Relaxed structures: Pnma SrCO3(001) on F-43m CdTe(110)

4 cells of SrCO3(001) on 4 of CdTe(110), with [1-10] along [1-1-2]; the film is strained by +2.5% and −2.7% in the plane and +0.2% along its normal. The learned potential PET-MAD placed the film on the substrate, for up to three pairs of terminations. DFT then relaxed up to 6 Å on each side of the interface, with the rest of the substrate held and the rest of the film rigid, and the same atoms of each slab alone.

The interface (40 C, 40 Cd, 120 O, 40 Sr and 40 Te atoms), relaxed in r2SCAN+rVV10:
280
Lattice="4.6152 6.5269 0 -13.8457 6.5269 0 0 0 57.6" pbc="T T F"
Te -9.233 5.041 7.15
Te -4.618 5.041 7.15
Te -0.002 5.041 7.15
Te -9.233 11.568 7.15
Cd -6.927 3.733 7.956
Cd -2.311 3.733 7.956
Cd 2.304 3.733 7.956
Cd -6.927 10.26 7.956
Cd -9.232 6.459 9.57
Cd -4.616 6.459 9.57
Cd -0.001 6.459 9.57
Cd -9.232 12.986 9.57
Te -2.31 1.579 9.698
Te -11.541 8.105 9.698
Te -6.926 8.105 9.698
Te -2.31 8.105 9.698
Cd -6.923 3.263 11.96
Cd -2.308 3.264 11.96
Cd 2.308 3.264 11.96
Te -9.23 4.895 11.96
Te -4.615 4.895 11.96
Te 0 4.895 11.96
Cd -6.923 9.79 11.96
Te -9.23 11.422 11.96
Cd 0 0 14.268
Te -2.308 1.632 14.268
Cd -9.23 6.527 14.268
Cd -4.615 6.527 14.268
Cd 0 6.527 14.268
Te -11.538 8.159 14.268
Te -6.923 8.159 14.268
Te -2.308 8.159 14.268
Cd -6.923 3.264 16.576
Cd -2.308 3.264 16.576
Cd 2.308 3.264 16.576
Te -9.23 4.895 16.576
Te -4.615 4.895 16.576
Te 0 4.895 16.576
Cd -6.923 9.79 16.576
Te -9.23 11.422 16.576
Cd 0 0 18.883
Te -2.308 1.632 18.883
Cd -9.23 6.527 18.883
Cd -4.615 6.527 18.883
Cd 0 6.527 18.883
Te -11.538 8.159 18.883
Te -6.923 8.159 18.883
Te -2.308 8.159 18.883
Cd -6.923 3.263 21.191
Cd -2.308 3.264 21.191
Cd 2.308 3.263 21.191
Te -9.23 4.895 21.191
Te -4.615 4.895 21.191
Te 0 4.895 21.191
Cd -6.923 9.79 21.191
Te -9.23 11.422 21.191
Cd 0 0 23.498
Te -2.308 1.632 23.498
Cd -9.23 6.527 23.498
Cd -4.615 6.527 23.498
Cd 0 6.527 23.498
Te -11.538 8.159 23.498
Te -6.923 8.159 23.498
Te -2.308 8.159 23.498
Te 0.058 4.752 25.675
Te -9.206 11.288 25.699
Cd -6.985 3.342 25.761
Cd -2.336 3.284 25.802
Te -4.618 4.938 25.825
Cd -6.817 9.75 25.835
Te -9.247 5.027 25.955
Cd -11.479 9.595 25.957
Cd 0.07 6.934 27.313
Cd 0.038 0.375 27.408
Cd -4.537 7.094 27.618
Te -2.288 1.717 28.112
Te -2.145 8.361 28.132
Te -6.918 8.309 28.203
Cd -9.344 6.804 28.268
Te -11.664 8.346 28.431
O -9.032 6.214 30.437
Sr -8.587 9.681 30.849
O -10.07 11.765 30.824
O -2.01 3.613 30.923
Sr -7.405 4.395 31.024
O -3.345 8.348 30.955
Sr -0.618 1.371 31.063
Sr -1.761 6.197 31.102
O 0.903 3.171 31.699
O -5.212 3.723 31.715
O 0.435 5.366 31.718
O -6.103 6.4 31.684
C -9.205 6.577 31.686
O -0.308 8.03 31.732
O -7.11 11.365 31.702
O -12.376 6.975 31.783
O -6.636 8.583 31.763
O -9.595 7.749 31.997
C 3.619 5.143 32.09
C -2.177 3.527 32.182
C -3.389 8.338 32.228
C -5.043 2.619 32.345
C 0.712 4.272 32.323
C -6.311 7.484 32.332
C -11.993 5.906 32.36
O -8.907 5.721 32.601
O -9.993 10.554 32.71
O -2.021 2.405 32.806
O 3.314 6.181 32.795
O -2.419 4.588 32.885
O -3.162 7.258 32.889
O -3.573 9.446 32.88
O -4.97 2.643 33.64
O 0.83 4.283 33.621
O -6.156 7.489 33.627
Sr -11.56 8.629 33.581
Sr -5.838 10.237 33.638
Sr -4.684 5.348 33.671
O -11.839 5.906 33.652
Sr 1.091 6.98 33.657
O 0.231 1.461 35.041
Sr -1.251 3.683 35.029
O -6.726 4.723 35.044
O -0.939 6.354 35.044
Sr -8.189 6.924 35.003
O -7.876 9.611 35.04
Sr -9.35 11.857 35.006
Sr -2.408 8.57 35.051
O -2.638 1.776 35.883
O -3.691 4.457 35.856
O -9.561 5.039 35.883
O 2.078 6.089 35.856
O -3.792 6.671 35.883
O -10.614 7.721 35.856
O -4.844 9.352 35.856
O -10.715 9.934 35.883
C 0.295 1.482 36.325
C -6.628 4.745 36.325
C -0.859 6.377 36.325
C -7.782 9.641 36.325
C -3.744 5.561 36.525
C 2.026 7.193 36.525
C -10.666 8.825 36.525
C -4.897 10.457 36.525
O 0.247 2.59 36.967
O -6.572 3.641 36.993
O -0.803 5.273 36.993
O -6.675 5.854 36.967
O -13.495 6.904 36.993
O -0.906 7.486 36.967
O -7.726 8.536 36.993
O -7.829 10.749 36.967
Sr -4.148 2.853 37.836
Sr 1.621 4.484 37.836
O -3.809 5.538 37.814
Sr -11.071 6.116 37.836
O 1.96 7.17 37.814
Sr -5.302 7.748 37.836
O -10.732 8.801 37.814
O -4.963 10.433 37.814
Sr -0.605 1.232 39.225
O -2.097 3.446 39.247
Sr -7.528 4.496 39.225
Sr -1.759 6.128 39.225
O -9.02 6.709 39.247
O -3.251 8.341 39.247
Sr -8.682 9.391 39.225
O -10.174 11.604 39.247
O 0.763 3.127 40.095
O -5.096 3.708 40.067
O 0.673 5.34 40.067
O -6.159 6.391 40.095
O -12.019 6.972 40.067
O -0.39 8.022 40.095
O -6.25 8.604 40.067
O -7.313 11.286 40.095
C -2.164 3.42 40.536
C -9.087 6.684 40.536
C -3.318 8.316 40.536
C -10.241 11.579 40.536
C -5.049 2.604 40.737
C 0.72 4.236 40.737
C -11.972 5.868 40.737
C -6.203 7.499 40.737
O -2.118 2.311 41.176
O -2.215 4.524 41.207
O -9.041 5.574 41.176
O 3.554 6.156 41.207
O -3.272 7.206 41.176
O -9.138 7.787 41.207
O -3.369 9.419 41.207
O -10.195 10.469 41.176
O -4.982 2.628 42.026
O 0.787 4.26 42.026
Sr -4.643 5.313 42.049
O -11.905 5.891 42.026
Sr 1.126 6.945 42.049
O -6.136 7.523 42.026
Sr -11.566 8.576 42.049
Sr -5.797 10.208 42.049
Sr -1.263 3.672 43.438
Sr -8.186 6.936 43.438
Sr -2.417 8.568 43.438
Sr -9.34 11.831 43.438
O 0.227 1.459 43.459
O -6.696 4.722 43.459
O -0.926 6.354 43.459
O -7.849 9.617 43.459
O -2.638 1.776 44.307
O -3.691 4.457 44.28
O -9.561 5.039 44.307
O 2.078 6.089 44.28
O -3.792 6.671 44.307
O -10.614 7.721 44.28
O -4.844 9.352 44.28
O -10.715 9.934 44.307
C 0.295 1.482 44.749
C -6.628 4.745 44.749
C -0.859 6.377 44.749
C -7.782 9.641 44.749
C -3.744 5.561 44.949
C 2.026 7.193 44.949
C -10.666 8.825 44.949
C -4.897 10.457 44.949
O 0.247 2.59 45.391
O -6.572 3.641 45.417
O -0.803 5.273 45.417
O -6.675 5.854 45.391
O -13.495 6.904 45.417
O -0.906 7.486 45.391
O -7.726 8.536 45.417
O -7.829 10.749 45.391
O -3.822 5.536 46.231
O 1.947 7.168 46.231
O -10.745 8.8 46.231
O -4.976 10.431 46.231
Sr -4.15 2.866 46.258
Sr 1.619 4.498 46.258
Sr -11.073 6.129 46.258
Sr -5.304 7.761 46.258
Sr -0.626 1.255 47.629
Sr -7.548 4.518 47.629
Sr -1.779 6.15 47.629
Sr -8.702 9.414 47.629
O -2.079 3.438 47.673
O -9.002 6.701 47.673
O -3.232 8.333 47.673
O -10.155 11.597 47.673
O 0.906 3.175 48.534
O -5.295 3.715 48.507
O 0.473 5.346 48.507
O -6.017 6.438 48.534
O -12.218 6.978 48.507
O -0.248 8.07 48.534
O -6.449 8.61 48.507
O -7.171 11.333 48.534
C -2.162 3.418 48.969
C -9.085 6.682 48.969
C -3.316 8.313 48.969
C -10.239 11.577 48.969
C -5.026 2.645 49.186
C 0.743 4.277 49.186
C -11.949 5.909 49.186
C -6.18 7.54 49.186
O -1.968 2.314 49.587
O -2.405 4.513 49.588
O -8.891 5.577 49.587
O 3.364 6.144 49.588
O -3.122 7.209 49.587
O -9.328 7.776 49.588
O -3.559 9.408 49.588
O -10.045 10.473 49.587
Sr -4.576 5.363 50.215
Sr 1.193 6.995 50.215
Sr -11.499 8.627 50.215
Sr -5.73 10.258 50.215
O -4.838 2.705 50.445
O 0.931 4.336 50.445
O -11.761 5.968 50.445
O -5.992 7.6 50.445

The strained slab of Pnma SrCO3(001) alone (40 C, 120 O and 40 Sr atoms), relaxed in r2SCAN+rVV10:
200
Lattice="4.6152 6.5269 0 -13.8457 6.5269 0 0 0 33.6" pbc="T T F"
O -1.954 3.531 6.999
O -8.877 6.795 6.999
O -3.108 8.427 6.999
O -10.031 11.69 6.999
Sr -0.534 1.293 7.208
Sr -7.457 4.557 7.208
Sr -1.688 6.189 7.208
Sr -8.611 9.452 7.208
O 0.926 3.139 7.852
O -5.282 3.709 7.851
O 0.487 5.341 7.851
O -5.997 6.403 7.852
O -12.205 6.973 7.851
O -0.228 8.034 7.852
O -6.435 8.604 7.851
O -7.151 11.298 7.852
C -2.132 3.474 8.26
C -9.055 6.738 8.26
C -3.286 8.37 8.261
C -10.209 11.633 8.26
C -5.036 2.614 8.469
C 0.733 4.246 8.469
C -11.959 5.877 8.469
C -6.19 7.509 8.468
O -1.962 2.371 8.913
O -2.401 4.547 8.938
O -8.885 5.634 8.913
O 3.368 6.179 8.938
O -3.116 7.266 8.912
O -9.324 7.811 8.938
O -3.555 9.443 8.938
O -10.039 10.529 8.913
O -4.954 2.633 9.767
O 0.815 4.265 9.767
Sr -4.652 5.345 9.805
O -11.877 5.897 9.767
Sr 1.117 6.977 9.805
O -6.107 7.528 9.767
Sr -11.575 8.608 9.805
Sr -5.806 10.24 9.805
O 0.225 1.465 11.205
Sr -1.254 3.688 11.171
O -6.698 4.728 11.205
O -0.929 6.36 11.205
Sr -8.177 6.952 11.171
Sr -2.408 8.583 11.171
O -7.851 9.623 11.205
Sr -9.331 11.847 11.171
O -2.627 1.783 12.046
O -3.68 4.464 12.02
O -9.55 5.046 12.046
O 2.089 6.096 12.02
O -3.781 6.678 12.046
O -10.603 7.727 12.02
O -4.834 9.359 12.02
O -10.704 9.941 12.046
C 0.305 1.489 12.488
C -6.617 4.752 12.488
C -0.848 6.384 12.488
C -7.771 9.647 12.488
C -3.733 5.568 12.688
C 2.036 7.2 12.688
C -10.655 8.831 12.688
C -4.886 10.463 12.688
O 0.258 2.597 13.13
O -6.664 5.861 13.13
O -0.895 7.492 13.13
O -7.818 10.756 13.13
O -6.561 3.648 13.156
O -0.792 5.279 13.156
O -13.484 6.911 13.156
O -7.715 8.543 13.156
Sr -4.137 2.859 14
Sr 1.632 4.491 14
O -3.799 5.545 13.977
Sr -11.06 6.123 14
O 1.971 7.176 13.977
Sr -5.291 7.755 14
O -10.721 8.808 13.977
O -4.952 10.44 13.977
Sr -0.594 1.239 15.388
O -2.086 3.452 15.41
Sr -7.517 4.503 15.388
Sr -1.748 6.134 15.388
O -9.009 6.716 15.41
O -3.24 8.347 15.41
Sr -8.671 9.398 15.388
O -10.163 11.611 15.41
O -5.085 3.715 16.23
O 0.684 5.347 16.23
O -12.008 6.979 16.23
O -6.239 8.61 16.23
O 0.774 3.134 16.258
O -6.149 6.397 16.258
O -0.379 8.029 16.258
O -7.302 11.293 16.258
C -2.153 3.427 16.699
C -9.076 6.691 16.699
C -3.307 8.322 16.699
C -10.23 11.586 16.699
C -5.038 2.611 16.9
C 0.731 4.243 16.9
C -11.961 5.874 16.9
C -6.192 7.506 16.9
O -2.107 2.317 17.339
O -9.03 5.581 17.339
O -3.261 7.212 17.339
O -10.184 10.476 17.339
O -2.204 4.531 17.37
O 3.565 6.162 17.37
O -9.127 7.794 17.37
O -3.358 9.426 17.37
O -4.971 2.635 18.189
O 0.798 4.266 18.189
Sr -4.632 5.32 18.212
O -11.894 5.898 18.189
Sr 1.137 6.952 18.212
O -6.125 7.53 18.189
Sr -11.555 8.583 18.212
Sr -5.786 10.215 18.212
O 0.238 1.466 19.622
Sr -1.252 3.679 19.601
O -6.685 4.729 19.622
O -0.916 6.361 19.622
Sr -8.175 6.942 19.601
Sr -2.406 8.574 19.601
O -7.838 9.624 19.622
Sr -9.329 11.838 19.601
O -3.68 4.464 20.444
O 2.089 6.096 20.444
O -10.603 7.727 20.444
O -4.834 9.359 20.444
O -2.627 1.783 20.47
O -9.55 5.046 20.47
O -3.781 6.678 20.47
O -10.704 9.941 20.47
C 0.305 1.489 20.912
C -6.617 4.752 20.912
C -0.848 6.384 20.912
C -7.771 9.647 20.912
C -3.733 5.568 21.112
C 2.036 7.2 21.112
C -10.655 8.831 21.112
C -4.886 10.463 21.112
O 0.258 2.597 21.554
O -6.561 3.648 21.581
O -0.792 5.279 21.581
O -6.664 5.861 21.554
O -13.484 6.911 21.581
O -0.895 7.492 21.554
O -7.715 8.543 21.581
O -7.818 10.756 21.554
Sr -4.139 2.873 22.421
Sr 1.63 4.504 22.421
O -3.811 5.543 22.394
Sr -11.062 6.136 22.421
O 1.958 7.175 22.394
Sr -5.293 7.768 22.421
O -10.734 8.806 22.394
O -4.965 10.438 22.394
Sr -0.615 1.262 23.793
O -2.068 3.445 23.836
Sr -7.538 4.525 23.793
Sr -1.769 6.157 23.793
O -8.991 6.708 23.836
O -3.222 8.34 23.836
Sr -8.691 9.42 23.793
O -10.144 11.603 23.836
O 0.917 3.182 24.697
O -5.285 3.721 24.67
O 0.484 5.353 24.67
O -6.006 6.445 24.697
O -12.207 6.985 24.67
O -0.237 8.077 24.697
O -6.438 8.616 24.67
O -7.16 11.34 24.697
C -2.151 3.425 25.132
C -9.074 6.689 25.132
C -3.305 8.32 25.132
C -10.228 11.584 25.132
C -5.015 2.652 25.349
C 0.754 4.284 25.349
C -11.938 5.915 25.349
C -6.169 7.547 25.349
O -1.957 2.321 25.75
O -2.394 4.519 25.752
O -8.88 5.584 25.75
O 3.375 6.151 25.752
O -3.111 7.216 25.75
O -9.317 7.783 25.752
O -3.548 9.415 25.752
O -10.034 10.479 25.75
Sr -4.565 5.37 26.378
Sr 1.204 7.002 26.378
Sr -11.488 8.633 26.378
Sr -5.719 10.265 26.378
O -4.827 2.711 26.609
O 0.942 4.343 26.609
O -11.75 5.975 26.609
O -5.981 7.607 26.609
